Relaxed structures from a DFT study of one triplet O2 molecule in hydrogenated amorphous silicon carbonitride (SiCN:H) with 21% H (modelled as Si46N32C26H28)

They can include metastable forms, forms that only their symmetry keeps from distorting, and reference structures, such as a clean host or a free molecule. Many lattices were held, and may come from another functional. Learned potentials proposed many of the starting structures, and made any amorphous part.

A cell of the film with one added O2 (26 C, 28 H, 32 N, 2 O and 46 Si atoms, net moment 2 μB), relaxed in r2SCAN+rVV10:
134
Lattice="11.2932 -0.0652 0.0186 -0.0687 11.1147 0.2766 0.0202 0.2723 11.0325" pbc="T T T"
N 8.822 1.575 0.206
C 5.486 1.436 0.423
N 8.254 5.837 0.431
Si 1.471 2.762 0.488
N 2.671 10.989 0.536
Si 6.931 9.151 0.632
C 5.245 9.83 0.73
Si 9.903 2.867 0.801
C 4.563 4.488 0.836
Si 2.941 5.459 0.908
N 11.082 10.872 0.901
H 10.85 7.323 0.989
N 11.21 6.397 1.209
Si 4.33 8.24 1.163
H 9.192 8.96 1.289
C 8.529 9.842 1.319
C 6.003 7.342 1.406
N 0.106 2.333 1.505
Si 4.576 2.734 1.5
C 2.821 2.254 1.585
Si 5.727 0.119 1.766
Si 2.796 0.457 1.929
Si 5.646 5.39 1.93
H 10.599 4.287 2.128
Si 8.379 5.367 2.114
Si 0.022 0.684 2.166
C 9.592 3.937 2.286
N 7 4.391 2.321
H 2.493 2.751 2.508
N 7.057 0.366 2.677
N 3.523 8.331 2.717
C 2.263 5.757 2.823
Si 0.401 6.247 2.818
N 1.443 0.119 2.935
Si 8.439 10.72 3.026
N 8.054 6.851 3.081
C 4.205 11.124 3.135
C 5.069 2.752 3.331
Si 6.33 7.346 3.279
C 9.932 0.745 3.356
H 11.21 4.932 3.385
C 5.041 5.993 3.503
Si 6.849 3.254 3.637
Si 9.793 2.634 3.659
Si 3.48 6.883 3.67
H 1.778 3.204 3.941
Si 4.123 9.472 3.853
C 10.755 7.32 4.067
H 11.207 8.321 4.144
N 5.791 8.816 4.11
Si 4.61 1.17 4.274
N 8.217 2.564 4.306
Si 2.196 4.566 4.309
Si 4.838 4.349 4.351
Si 8.888 7.625 4.376
C 8.576 9.568 4.605
Si 1.79 11.041 4.917
N 6.347 4.178 4.976
N 2.863 9.658 5.086
Si 6.76 9.796 5.205
C 3.014 1.241 5.301
C 5.917 0.309 5.353
H 2.599 2.236 5.429
N 10.518 3.036 5.356
N 3.565 4.466 5.45
N 1.08 5.208 5.359
Si 9.709 10.986 5.353
H 6.728 1.016 5.549
N 3.466 7.148 5.461
Si 0.063 6.586 5.6
N 7.928 6.796 5.658
Si 8.863 2.651 5.904
H 0.276 0.976 5.987
Si 7.065 5.254 5.98
C 0.21 11.024 5.965
H 3.258 0.89 6.317
Si 2.624 8.433 6.279
N 8.925 0.9 6.396
Si 0.262 4.12 6.402
H 7.644 7.486 6.361
H 6.719 9.141 6.547
N 8.19 4.094 6.571
Si 3.902 5.844 6.558
C 0.897 7.89 6.574
H 5.387 11.229 6.614
H 0.155 8.667 6.751
H 0.373 10.499 6.913
N 5.687 5.743 7.02
C 10.688 5.55 7.11
O 9.13 9.046 7.472
Si 9.242 4.693 7.732
N 1.173 3.617 7.947
Si 0.816 6.586 7.879
H 6.84 7.825 8.023
Si 8.878 1.092 8.133
C 2.691 6.026 8.084
C 3.193 8.847 8.083
O 9.54 8.158 8.23
H 4.294 8.887 8.179
C 9.672 2.803 8.325
Si 6.609 6.412 8.322
H 2.849 9.869 8.303
H 4.548 3.376 8.358
H 6.486 1.004 8.527
N 8.198 5.675 8.687
N 7.344 1.233 9.027
Si 2.509 4.432 8.968
H 4.32 0.389 9.148
H 9.039 2.927 9.207
Si 11.287 3.049 9.156
N 4.175 3.807 9.209
H 10.42 10.592 9.198
Si 2.594 7.525 9.349
N 9.609 11.115 9.519
C 0.7 7.208 9.579
H 1.056 10.643 9.609
H 0.054 8.081 9.71
H 8.136 8.818 9.65
N 5.898 6.206 9.855
N 1.061 2.089 10.094
Si 5.414 4.554 10.229
Si 8.438 4.928 10.225
N 7.032 3.808 10.325
N 7.375 8.564 10.264
C 10.301 4.351 10.407
Si 1.208 0.41 10.52
Si 4.409 0.351 10.632
Si 7.169 2.104 10.557
H 4.361 6.995 10.56
C 1.792 4.747 10.821
Si 0.252 5.813 10.766
Si 6.956 7.074 10.946
Si 9.559 0.227 10.983
C 3.427 7.376 11.024

A cell of the film with one added O2 (26 C, 28 H, 32 N, 2 O and 46 Si atoms, net moment 2 μB), relaxed in r2SCAN+rVV10:
134
Lattice="11.2932 -0.0652 0.0186 -0.0687 11.1147 0.2766 0.0202 0.2723 11.0325" pbc="T T T"
N 8.832 1.575 0.207
C 5.482 1.443 0.425
N 8.25 5.829 0.429
Si 1.468 2.776 0.495
N 2.673 10.996 0.526
Si 6.94 9.151 0.615
C 5.253 9.832 0.716
Si 9.904 2.869 0.805
C 4.558 4.501 0.853
Si 2.932 5.471 0.914
N 11.082 10.877 0.883
H 10.813 7.331 1.008
N 11.186 6.408 1.218
Si 4.334 8.244 1.156
H 9.198 8.959 1.279
C 8.535 9.842 1.309
C 6.009 7.348 1.398
N 0.106 2.335 1.508
Si 4.576 2.743 1.51
C 2.82 2.259 1.59
Si 5.731 0.119 1.759
Si 2.795 0.458 1.919
Si 5.647 5.397 1.933
H 10.599 4.285 2.138
Si 8.38 5.364 2.112
Si 0.018 0.683 2.153
C 9.591 3.935 2.291
N 6.998 4.387 2.309
H 2.489 2.745 2.517
N 7.062 0.369 2.663
N 3.526 8.335 2.71
C 2.258 5.766 2.825
Si 0.397 6.253 2.82
N 1.437 0.105 2.911
Si 8.441 10.721 3.019
N 8.054 6.845 3.088
C 4.205 11.12 3.121
C 5.075 2.753 3.346
Si 6.332 7.348 3.271
C 9.933 0.745 3.351
H 11.208 4.938 3.39
C 5.038 6.005 3.5
Si 6.858 3.259 3.634
Si 9.793 2.63 3.662
Si 3.476 6.891 3.67
Si 4.125 9.473 3.849
H 1.786 3.209 3.948
C 10.762 7.327 4.066
H 11.217 8.326 4.145
N 5.792 8.806 4.107
Si 4.609 1.155 4.265
N 8.216 2.558 4.314
Si 2.201 4.573 4.312
Si 4.847 4.363 4.35
Si 8.898 7.635 4.37
C 8.585 9.566 4.596
N 6.374 4.233 4.945
Si 1.775 11.032 4.89
N 2.852 9.652 5.072
Si 6.772 9.773 5.196
C 5.918 0.263 5.321
C 3 1.219 5.277
Si 9.705 10.987 5.347
H 2.608 2.217 5.443
N 10.529 3.032 5.357
N 3.574 4.475 5.45
N 1.086 5.215 5.363
H 6.727 0.966 5.535
N 3.452 7.153 5.466
Si 0.06 6.59 5.602
N 7.957 6.83 5.667
Si 8.873 2.663 5.91
H 0.277 0.97 5.977
Si 7.089 5.293 5.966
C 0.205 11.019 5.954
H 3.229 0.822 6.277
Si 2.607 8.443 6.279
N 8.925 0.9 6.397
Si 0.265 4.126 6.403
H 7.722 7.509 6.399
N 8.228 4.138 6.533
Si 3.902 5.851 6.564
C 0.877 7.899 6.585
H 6.764 9.142 6.551
H 5.387 11.171 6.577
H 0.112 8.651 6.796
H 0.378 10.489 6.898
N 5.697 5.764 7.007
O 4.901 2.193 7.139
C 10.694 5.554 7.111
O 6.028 2.697 7.155
Si 9.246 4.714 7.728
Si 0.815 6.584 7.88
N 1.166 3.627 7.957
H 6.856 7.826 8.029
Si 8.889 1.075 8.134
C 2.686 6.041 8.097
C 3.177 8.863 8.082
H 4.278 8.894 8.18
C 9.657 2.8 8.322
Si 6.61 6.412 8.323
H 2.841 9.889 8.298
H 6.533 0.801 8.639
H 4.395 3.129 8.608
N 8.203 5.686 8.689
Si 2.483 4.455 8.993
H 4.327 0.396 9.146
N 7.373 1.173 9.077
H 9.013 2.935 9.195
Si 11.274 3.058 9.159
H 10.493 10.635 9.195
N 4.115 3.825 9.289
Si 2.571 7.546 9.353
N 9.626 11.078 9.494
C 0.667 7.219 9.573
H 8.138 8.808 9.612
H 1.068 10.667 9.594
H -0.005 8.082 9.668
N 5.893 6.203 9.853
N 1.059 2.105 10.097
Si 5.401 4.556 10.243
Si 8.43 4.923 10.221
N 7.022 3.798 10.315
N 7.397 8.554 10.253
C 10.29 4.352 10.406
Si 1.212 0.425 10.512
H 4.345 7.001 10.548
Si 4.41 0.356 10.63
Si 7.174 2.095 10.571
C 1.766 4.772 10.84
Si 0.228 5.829 10.774
Si 6.958 7.07 10.939
Si 9.561 0.221 10.966
C 3.417 7.387 11.022

A cell of the film with one added O2 (26 C, 28 H, 32 N, 2 O and 46 Si atoms, net moment 2 μB), relaxed in r2SCAN+rVV10:
134
Lattice="11.2932 -0.0652 0.0186 -0.0687 11.1147 0.2766 0.0202 0.2723 11.0325" pbc="T T T"
N 8.787 1.54 0.206
C 5.458 1.393 0.416
N 8.234 5.803 0.439
Si 1.43 2.724 0.495
N 2.646 10.951 0.506
Si 6.916 9.11 0.633
C 5.234 9.777 0.75
Si 9.865 2.832 0.812
C 4.531 4.456 0.84
Si 2.906 5.425 0.914
N 11.03 10.837 0.914
H 10.811 7.287 0.999
N 11.18 6.363 1.214
Si 4.308 8.194 1.166
H 9.171 8.93 1.297
C 8.5 9.806 1.331
C 5.978 7.295 1.409
N 0.07 2.301 1.52
Si 4.546 2.698 1.49
C 2.79 2.212 1.58
Si 5.711 0.074 1.76
Si 2.767 0.411 1.905
Si 5.616 5.357 1.935
H 10.567 4.25 2.134
Si 8.351 5.336 2.122
Si 11.274 0.584 2.186
C 9.559 3.904 2.297
N 6.971 4.361 2.324
H 2.464 2.697 2.511
N 7.028 0.333 2.684
N 3.496 8.289 2.716
C 2.229 5.717 2.829
Si 0.369 6.21 2.823
Si 8.408 10.685 3.038
N 8.022 6.817 3.093
C 4.179 11.074 3.105
N 1.338 11.171 3.173
C 5.047 2.724 3.317
Si 6.298 7.311 3.287
C 9.899 0.714 3.366
H 11.175 4.899 3.395
C 5.006 5.96 3.508
Si 6.823 3.226 3.639
Si 9.762 2.602 3.671
Si 3.444 6.846 3.674
Si 4.096 9.434 3.849
H 1.748 3.162 3.958
C 10.726 7.289 4.063
H 11.179 8.289 4.14
N 5.761 8.777 4.124
Si 4.595 1.132 4.219
N 8.186 2.535 4.318
Si 2.162 4.527 4.32
Si 4.804 4.314 4.352
Si 8.859 7.593 4.383
C 8.55 9.53 4.618
Si 1.752 10.999 4.873
N 6.315 4.151 4.976
N 2.822 9.616 5.069
C 3.001 1.185 5.207
Si 6.733 9.762 5.214
C 5.888 0.282 5.33
N 10.484 3.007 5.369
N 1.049 5.178 5.369
Si 9.677 10.953 5.357
H 6.702 0.989 5.512
H 2.624 2.163 5.485
N 3.535 4.43 5.459
N 3.416 7.116 5.465
Si 0.024 6.555 5.599
N 7.909 6.765 5.668
Si 8.83 2.621 5.918
C 0.184 10.988 5.944
H 0.252 0.94 5.967
Si 7.03 5.225 5.985
H 3.331 0.705 6.125
Si 2.571 8.407 6.277
N 8.896 0.862 6.401
Si 0.221 4.098 6.415
H 7.676 7.441 6.403
N 8.146 4.061 6.584
Si 3.865 5.818 6.564
C 0.84 7.865 6.583
H 6.71 9.131 6.569
H 5.357 11.226 6.595
H 0.074 8.618 6.788
H 0.364 10.46 6.886
N 5.656 5.725 7.026
C 10.642 5.526 7.103
Si 9.203 4.671 7.733
O 2.13 0.885 7.913
Si 0.774 6.547 7.876
O 3.113 1.606 8.032
N 1.116 3.627 7.98
H 6.833 7.802 8.022
Si 8.844 1.055 8.135
C 2.649 6.008 8.087
C 3.148 8.816 8.082
H 4.249 8.843 8.177
C 9.633 2.77 8.326
H 4.531 3.443 8.342
Si 6.586 6.391 8.328
H 2.813 9.839 8.306
H 6.454 0.947 8.54
N 8.179 5.662 8.697
N 7.311 1.203 9.027
Si 2.469 4.425 8.985
H 4.43 0.203 9.165
H 8.98 2.906 9.191
Si 11.235 3.027 9.176
N 4.149 3.824 9.212
H 10.408 10.581 9.204
Si 2.54 7.504 9.351
N 9.56 11.054 9.511
C 0.637 7.173 9.572
H 8.123 8.786 9.633
H 11.257 7.968 9.698
H 0.947 10.53 9.686
N 5.876 6.189 9.861
N 0.99 2.047 10.114
Si 5.387 4.542 10.237
Si 8.409 4.899 10.23
N 7 3.782 10.329
N 7.378 8.526 10.266
C 10.262 4.315 10.418
Si 1.153 0.361 10.536
H 4.316 6.961 10.549
Si 4.405 0.281 10.637
Si 7.134 2.075 10.555
C 1.753 4.716 10.829
Si 0.21 5.78 10.771
Si 6.941 7.041 10.95
C 3.387 7.344 11.023
Si 9.447 11.304 11.261

A cell of the film with one added O2 (26 C, 28 H, 32 N, 2 O and 46 Si atoms, net moment 2 μB), relaxed in r2SCAN+rVV10:
134
Lattice="11.2786 -0.0256 -0.1867 -0.0251 11.1966 0.0234 -0.1869 0.023 10.8884" pbc="T T T"
N 6.581 1.08 0.234
Si 4.715 0.805 0.319
Si 3.679 5.941 0.289
C 0.524 0.431 0.444
Si 1.679 1.888 0.497
Si 0.574 4.604 0.531
Si 7.112 5.464 0.511
H 2.503 8.124 0.502
O 11.106 8.053 0.637
C 3.548 7.839 0.687
H 1.059 10.7 0.679
Si 9.142 2.979 0.935
N 7.717 3.924 1.025
H 5.134 4.231 1.006
N 7.679 9.967 1.036
C 2.262 5.069 1.124
C 5.286 5.326 1.129
Si 6.997 8.34 1.061
N 10.494 4.043 1.397
N 7.833 6.845 1.451
Si 10.568 0.402 1.675
H 4.568 0.834 1.788
H 7.121 3.58 1.774
O 0.466 7.809 1.841
H 10.189 10.172 1.847
Si 7.467 0.252 1.877
C 8.93 1.389 1.978
C 2.311 1.969 2.344
H 3.3 2.438 2.307
N 5.819 8.517 2.295
Si 4.106 8.274 2.409
H 2.519 0.887 2.464
Si 2.508 4.675 2.796
Si 10.505 4.564 3.035
Si 5.215 5.491 3.006
Si 8.141 6.428 3.14
N 9.867 6.126 3.428
H 9.442 8.992 3.366
N 3.423 9.619 3.388
C -0.052 1.04 3.471
N 6.957 5.13 3.52
N 4.158 6.912 3.465
Si 9.581 1.804 3.704
N 3.992 4.386 3.674
C 6.737 10.823 3.699
Si 1.193 2.342 3.832
C 1.009 4.267 3.753
Si 6.593 8.868 3.813
N 9.362 3.53 3.887
C 10.045 9.01 4.283
Si 4.789 10.457 4.307
H 7.151 2.734 4.521
C 7.635 7.526 4.531
Si 10.764 10.762 4.532
Si 7.825 4.035 4.626
Si 10.603 7.223 4.612
Si 2.568 9.663 5.019
H 5.607 3.034 5.122
Si 4.324 7.439 5.123
C 5.397 8.933 5.146
C 9.414 0.739 5.22
N 0.92 6.878 5.202
Si 1.189 5.181 5.346
Si 7.695 0.056 5.388
H 5.918 1.249 5.397
H 10.562 3.788 5.407
Si 4.183 4.657 5.435
C 3.682 0.021 5.484
N 1.449 2.205 5.598
Si 8.82 8.419 5.643
N 5.181 6.033 5.688
C 0.982 10.453 5.66
H 4.181 2.427 5.825
Si 2.063 0.69 6.032
C 4.98 3.167 6.011
Si 6.837 6.398 6.006
N 6.599 1.123 6.146
C 11.122 4.407 6.121
C 2.977 8.191 6.134
N 2.714 5.041 6.171
N 9.808 7.057 6.234
C 7.903 4.889 6.386
C 7.91 9.771 6.55
Si 6.23 9.047 6.739
Si 1.453 7.478 6.825
Si 9.734 5.357 6.865
H 3.581 8.62 6.947
Si 9.801 1.033 7.034
Si 0.78 3.023 7.023
Si 5.909 2.228 7.304
Si 3.988 11.082 7.318
N 6.673 7.485 7.367
Si 0.647 10.292 7.538
H 8.495 1.348 7.587
N 5.1 9.855 7.703
N 10.869 2.146 7.759
N 0.688 8.634 7.844
N 10.27 10.726 7.799
C 2.172 0.243 7.883
Si 2.631 5.02 7.963
N 1.389 6.199 7.999
C 4.625 1.358 8.215
C 2.127 3.302 8.244
Si 8.7 10.036 8.221
Si 7.829 4.363 8.325
H -0.125 8.271 8.342
N 7.008 2.807 8.532
N 9.573 4.478 8.469
H 5.398 10.033 8.649
Si 2.931 1.73 8.8
H 4.418 6.403 8.896
H 1.112 6.557 8.909
H 5.144 0.844 9.023
Si 7.257 7.483 9.002
N 8.758 8.451 8.964
H 3.549 8.571 9.086
Si 10.339 3.025 9.181
H 1.565 3.467 9.182
H 6.076 5.654 9.246
C 3.845 5.547 9.289
N 7.657 11.095 9.253
H 4.546 4.703 9.396
C 7.146 5.679 9.511
Si 7.55 1.598 9.731
H 9.244 8.447 9.864
N 9.075 2.35 10.196
C 6.199 8.412 10.202
Si 4.36 8.781 10.302
H -0.137 0.33 10.35
N 0.459 3.146 10.506
Si 6.582 10.354 10.464
N 3.061 1.64 10.563
H -0.149 5.713 10.56
N 4.774 10.459 10.594

A cell of the film with one added O2 (26 C, 28 H, 32 N, 2 O and 46 Si atoms, net moment 2 μB), relaxed in r2SCAN+rVV10:
134
Lattice="11.2786 -0.0256 -0.1867 -0.0251 11.1966 0.0234 -0.1869 0.023 10.8884" pbc="T T T"
N 6.58 1.046 0.194
Si 1.897 2.656 0.222
H 0.144 6.111 0.203
Si 4.71 0.858 0.316
Si 3.655 5.725 0.267
O 0.045 8.603 0.26
Si 7.071 5.443 0.474
H 2.431 7.969 0.536
C 0.838 1.129 0.628
Si 0.453 4.709 0.58
C 3.47 7.663 0.705
H 1.532 0.321 0.923
Si 9.098 2.973 0.911
N 7.676 3.91 0.998
C 2.304 4.422 1.014
Si 6.962 8.329 1.025
N 7.682 9.939 1
H 5.196 4.136 1.05
C 5.263 5.243 1.117
N 10.447 4.016 1.391
N 7.797 6.83 1.401
H 10.505 10.386 1.428
Si 10.724 0.643 1.615
H 4.542 0.968 1.771
H 7.135 3.636 1.817
Si 7.507 0.217 1.855
C 8.954 1.392 1.953
N 5.774 8.517 2.247
H 2.571 1.283 2.361
Si 4.071 8.213 2.405
Si 2.639 3.928 2.783
Si 10.504 4.509 3.046
Si 5.194 5.472 2.987
C 2.728 2.074 3.086
Si 8.137 6.413 3.087
H 9.455 8.994 3.279
N 9.872 6.1 3.372
N 3.391 9.576 3.376
C -0.044 1.053 3.505
N 6.953 5.13 3.472
N 4.179 6.882 3.466
H 3.659 1.881 3.614
Si 9.57 1.791 3.702
C 1.005 4.167 3.738
N 4.084 4.346 3.683
C 6.74 10.803 3.663
Si 6.566 8.856 3.763
N 9.33 3.509 3.889
Si 1.178 2.277 4.061
C 10.047 9.003 4.205
Si 4.754 10.429 4.291
H 7.08 2.737 4.467
C 7.623 7.522 4.47
Si 10.76 10.745 4.514
Si 7.78 4.024 4.583
Si 10.6 7.206 4.551
Si 2.543 9.625 5.012
H 5.524 2.951 5.121
Si 4.317 7.413 5.111
C 5.389 8.914 5.116
C 9.405 0.713 5.206
N 0.909 6.844 5.154
Si 1.192 5.142 5.279
Si 7.69 0.031 5.353
H 5.903 1.216 5.359
H 10.549 3.761 5.43
Si 4.203 4.637 5.412
C 3.634 11.16 5.531
Si 8.81 8.418 5.573
N 5.175 6.02 5.695
C 0.961 10.416 5.667
N 1.344 2.123 5.765
H 4.098 2.434 5.898
C 4.943 3.132 6.032
Si 6.828 6.395 5.957
Si 2.047 0.629 6.099
N 6.591 1.095 6.101
C 11.11 4.416 6.113
N 2.713 5.012 6.116
C 2.962 8.152 6.114
N 9.785 7.057 6.166
C 7.863 4.881 6.32
C 7.911 9.754 6.513
Si 6.235 9.025 6.699
Si 9.684 5.374 6.799
Si 1.435 7.432 6.78
H 3.56 8.574 6.934
Si 9.776 1.015 7.028
Si 0.709 3.028 7.082
Si 5.902 2.177 7.274
N 6.683 7.47 7.326
Si 3.988 10.997 7.331
Si 0.619 10.24 7.543
H 8.448 1.272 7.554
N 5.09 9.764 7.697
N 10.759 2.189 7.775
N 0.637 8.573 7.791
N 10.259 10.713 7.802
C 2.177 0.166 7.932
Si 2.631 4.979 7.892
N 1.398 6.161 7.965
H 11.104 8.172 8.094
C 4.642 1.279 8.181
C 2.147 3.259 8.193
Si 8.673 10.025 8.201
Si 7.734 4.393 8.253
N 9.461 4.586 8.417
N 6.99 2.797 8.486
H 5.369 9.816 8.663
Si 2.968 1.704 8.751
H 4.355 6.37 8.931
H 1.142 6.529 8.877
H 5.141 0.782 9.012
Si 7.207 7.481 8.976
N 8.708 8.443 8.957
Si 10.21 3.166 9.1
H 1.608 3.557 9.102
H 3.449 8.608 9.133
H 5.99 5.685 9.237
N 7.627 11.083 9.228
H 4.549 4.639 9.318
C 3.82 5.463 9.256
C 7.063 5.678 9.477
Si 7.54 1.593 9.691
H 9.16 8.464 9.875
N 9.042 2.39 10.162
N 0.33 3.557 10.228
C 6.131 8.415 10.178
Si 4.28 8.75 10.347
H 0.364 0.893 10.479
N 3.18 1.849 10.499
Si 6.531 10.37 10.458
O 0.627 9.402 10.585
N 4.695 10.451 10.667

A cell of the film with one added O2 (26 C, 28 H, 32 N, 2 O and 46 Si atoms, net moment 2 μB), relaxed in r2SCAN+rVV10:
134
Lattice="11.2786 -0.0256 -0.1867 -0.0251 11.1966 0.0234 -0.1869 0.023 10.8884" pbc="T T T"
H 0.131 6.079 0.142
N 6.588 1.044 0.207
Si 1.905 2.643 0.231
Si 4.721 0.85 0.321
Si 3.659 5.729 0.269
Si 7.078 5.442 0.487
H 2.452 8.002 0.485
C 0.853 1.111 0.632
Si 0.455 4.698 0.575
C 3.479 7.673 0.695
H 1.539 0.294 0.929
Si 9.103 2.972 0.92
N 7.679 3.906 1.009
C 2.306 4.424 1.018
Si 6.973 8.325 1.038
N 7.691 9.935 1.015
H 5.196 4.141 1.057
C 5.267 5.247 1.124
O 0.064 8.265 1.233
N 10.451 4.019 1.397
N 7.807 6.826 1.417
H 10.504 10.385 1.387
Si 10.731 0.636 1.615
H 4.545 0.948 1.777
H 7.135 3.628 1.824
Si 7.513 0.215 1.867
C 8.962 1.388 1.961
O 0.706 7.906 2.217
N 5.778 8.512 2.256
H 2.577 1.284 2.364
Si 4.071 8.215 2.407
Si 2.641 3.931 2.789
Si 5.196 5.473 2.996
C 2.732 2.076 3.089
Si 10.509 4.506 3.056
Si 8.14 6.408 3.105
H 9.455 8.986 3.295
N 9.871 6.092 3.398
N 3.396 9.576 3.385
C -0.036 1.04 3.508
N 6.955 5.126 3.483
N 4.178 6.884 3.472
H 3.663 1.885 3.616
Si 9.578 1.784 3.708
C 1.009 4.167 3.748
N 4.086 4.346 3.69
C 6.744 10.799 3.674
Si 6.568 8.852 3.774
N 9.336 3.502 3.896
Si 1.183 2.272 4.066
C 10.045 8.998 4.224
Si 4.758 10.427 4.302
H 7.086 2.733 4.474
C 7.625 7.519 4.485
Si 10.764 10.738 4.527
Si 7.786 4.019 4.592
Si 10.602 7.202 4.574
Si 2.546 9.62 5.022
H 5.528 2.95 5.127
Si 4.319 7.412 5.119
C 5.392 8.912 5.129
C 9.411 0.708 5.213
N 0.91 6.846 5.181
Si 1.196 5.143 5.292
Si 7.696 0.027 5.364
H 5.913 1.218 5.364
H 10.553 3.76 5.439
Si 4.207 4.635 5.419
C 3.635 11.158 5.538
Si 8.811 8.415 5.591
N 5.179 6.019 5.702
C 0.963 10.406 5.683
N 1.344 2.117 5.77
H 4.103 2.433 5.906
C 4.949 3.131 6.038
Si 6.832 6.392 5.97
Si 2.048 0.624 6.108
N 6.598 1.095 6.109
C 11.114 4.413 6.123
N 2.718 5.009 6.125
C 2.967 8.15 6.129
N 9.787 7.057 6.187
C 7.868 4.877 6.331
C 7.915 9.752 6.529
Si 6.24 9.021 6.713
Si 9.69 5.37 6.813
Si 1.441 7.433 6.808
H 3.57 8.574 6.944
Si 9.782 1.008 7.035
Si 0.714 3.024 7.089
Si 5.909 2.177 7.281
N 6.693 7.467 7.34
Si 3.993 10.998 7.337
H 8.454 1.264 7.562
Si 0.629 10.237 7.562
N 5.098 9.769 7.707
N 10.764 2.183 7.78
N 0.665 8.575 7.843
N 10.268 10.71 7.812
C 2.184 0.167 7.941
Si 2.639 4.974 7.9
N 1.403 6.153 7.982
C 4.649 1.278 8.187
C 2.152 3.255 8.2
Si 8.686 10.021 8.215
Si 7.742 4.388 8.265
H -0.149 8.204 8.333
N 9.469 4.577 8.428
N 6.996 2.793 8.496
H 5.389 9.858 8.667
Si 2.976 1.703 8.759
H 4.366 6.363 8.932
H 1.155 6.518 8.898
H 5.148 0.783 9.018
Si 7.228 7.478 8.989
N 8.732 8.439 8.972
Si 10.216 3.154 9.109
H 1.612 3.552 9.108
H 3.481 8.591 9.128
H 6.003 5.689 9.248
N 7.638 11.078 9.241
H 4.559 4.634 9.326
C 3.831 5.459 9.261
C 7.075 5.675 9.49
Si 7.545 1.589 9.702
H 9.191 8.459 9.887
N 9.047 2.385 10.173
N 0.337 3.533 10.238
C 6.154 8.412 10.188
Si 4.307 8.743 10.343
H 0.374 0.877 10.484
N 3.191 1.845 10.506
Si 6.546 10.363 10.47
N 4.711 10.445 10.666

A cell of the film with one added O2 (26 C, 28 H, 32 N, 2 O and 46 Si atoms, net moment 2 μB), relaxed in r2SCAN+rVV10:
134
Lattice="10.6766 -0.1583 -0.1676 -0.1569 11.6929 0.0446 -0.16 0.0459 11.3852" pbc="T T T"
H 2.204 1.452 0.248
Si 6.576 5.178 0.197
H 1.854 7.65 0.211
Si 3.74 9.566 0.197
C 6.697 11.181 0.197
C 3.674 11.361 0.328
H 1.21 4.72 0.436
H 7.452 0.372 0.454
Si 4.713 3 0.517
N 5.635 6.674 0.466
H 1.414 11.115 0.797
H 10.511 6.994 1.27
C 9.469 7.338 1.273
H 7.007 3.111 1.365
C 6.182 3.838 1.377
Si 9.351 9.153 1.444
N 4.897 9.089 1.548
H 9.839 0.631 1.693
N 3.882 2.134 1.773
Si 6.156 10.331 1.82
Si 3.96 0.408 2.03
H 8.914 6.702 1.96
Si 4.991 7.393 1.96
H 2.611 8.044 1.978
Si 1.031 11.181 2.204
H 2.615 6.334 2.311
H 0.489 1.863 2.399
H 5.964 4.087 2.419
C 7.753 9.535 2.393
C 0.041 0.87 2.513
C 3.143 7.269 2.54
N 0.088 9.746 2.459
H 6.265 0.865 2.627
H 3.926 2.656 2.654
H 6.93 6.07 2.698
O 9.321 4.278 2.787
C 5.644 0.02 2.982
H 3.839 4.825 3
H 8.067 10.346 3.084
N 2.521 11.508 3.141
C 6.279 6.741 3.273
Si 7.388 8.267 3.715
H 1.402 4.349 3.812
Si 10.398 8.976 3.85
O 8.905 4.383 3.937
N 3.92 4.846 4.014
Si 10.261 0.413 4.093
H 8.556 1.949 4.103
H 0.957 8.393 4.227
N 9.061 7.879 4.256
N 8.682 0.982 4.404
Si 2.931 7.688 4.377
H 1.419 1.994 4.671
Si 5.225 5.851 4.669
N 9.991 10.407 4.675
H 6.233 1.998 4.794
Si 2.334 4.944 4.809
Si 2.961 11.191 4.818
N 6.463 9.135 4.903
Si 5.862 0.569 4.975
C 3.285 9.395 5.093
N 0.658 1.616 5.234
N 1.801 6.593 5.199
N 4.382 7.208 5.165
H 7.532 6.556 5.603
Si 4.919 8.73 5.594
N 4.259 0.506 5.711
Si 8.778 7.286 5.867
N 1.749 11.152 6.007
Si 8.633 0.857 6.131
H 9.441 3.015 6.14
H 2.096 2.993 6.199
Si 9.982 9.864 6.348
C 7.074 -0.079 6.443
C 2.487 3.994 6.364
C 5.556 5.242 6.42
Si 7.005 9.714 6.467
H 6.511 4.719 6.581
N 9.955 6.282 6.644
Si 0.869 7.087 6.586
N 0.645 8.819 6.598
Si 2.165 9.623 6.579
Si 1.043 0.71 6.667
N 8.801 2.484 6.732
C 8.552 8.847 6.937
C 10.061 -0.112 6.956
Si 4.285 3.987 7.053
H 7.698 6.014 7.308
C 5.55 8.845 7.346
Si 4.127 1.008 7.498
N 4.964 2.502 7.673
Si 5.577 6.872 7.719
Si 2.055 4.741 8.062
C 2.192 1.016 8.179
C 7.34 6.526 8.198
Si 6.957 0.331 8.302
C 1.453 6.483 8.256
C 2.786 9.541 8.326
Si 8.926 2.729 8.44
Si 10.239 6.002 8.408
N 3.647 4.575 8.484
Si 8.243 8.057 8.616
Si 4.601 9.813 8.618
Si 9.847 -0.075 8.752
N 9.131 4.456 8.772
C 5.02 11.617 8.781
N 7.368 1.973 8.882
N 10.134 1.607 9.11
Si 1.941 11.033 9.102
N 8.082 11.074 9.139
Si 2.613 7.77 9.205
Si 5.851 2.711 9.268
N 1.262 3.858 9.296
C 4.424 6.93 9.258
Si 1.149 2.143 9.408
Si 7.654 5.167 9.369
C 9.806 7.493 9.526
N 0.319 10.688 9.508
Si 4.388 5.161 9.828
C 6.062 4.418 9.856
C 7.297 8.406 10.241
N 4.702 9.339 10.304
Si 0.063 9.202 10.424
Si 5.548 7.853 10.464
Si 5.117 0.231 10.648
N 5.091 1.972 10.647
Si 7.762 10.173 10.594
C 1.915 8.533 10.916
N 1.639 2.208 11.044
Si 1.9 3.898 10.966
N 7.963 5.655 10.998
Si 8.62 7.214 10.979
N 3.569 4.348 11.186
N 9.395 9.815 11.24
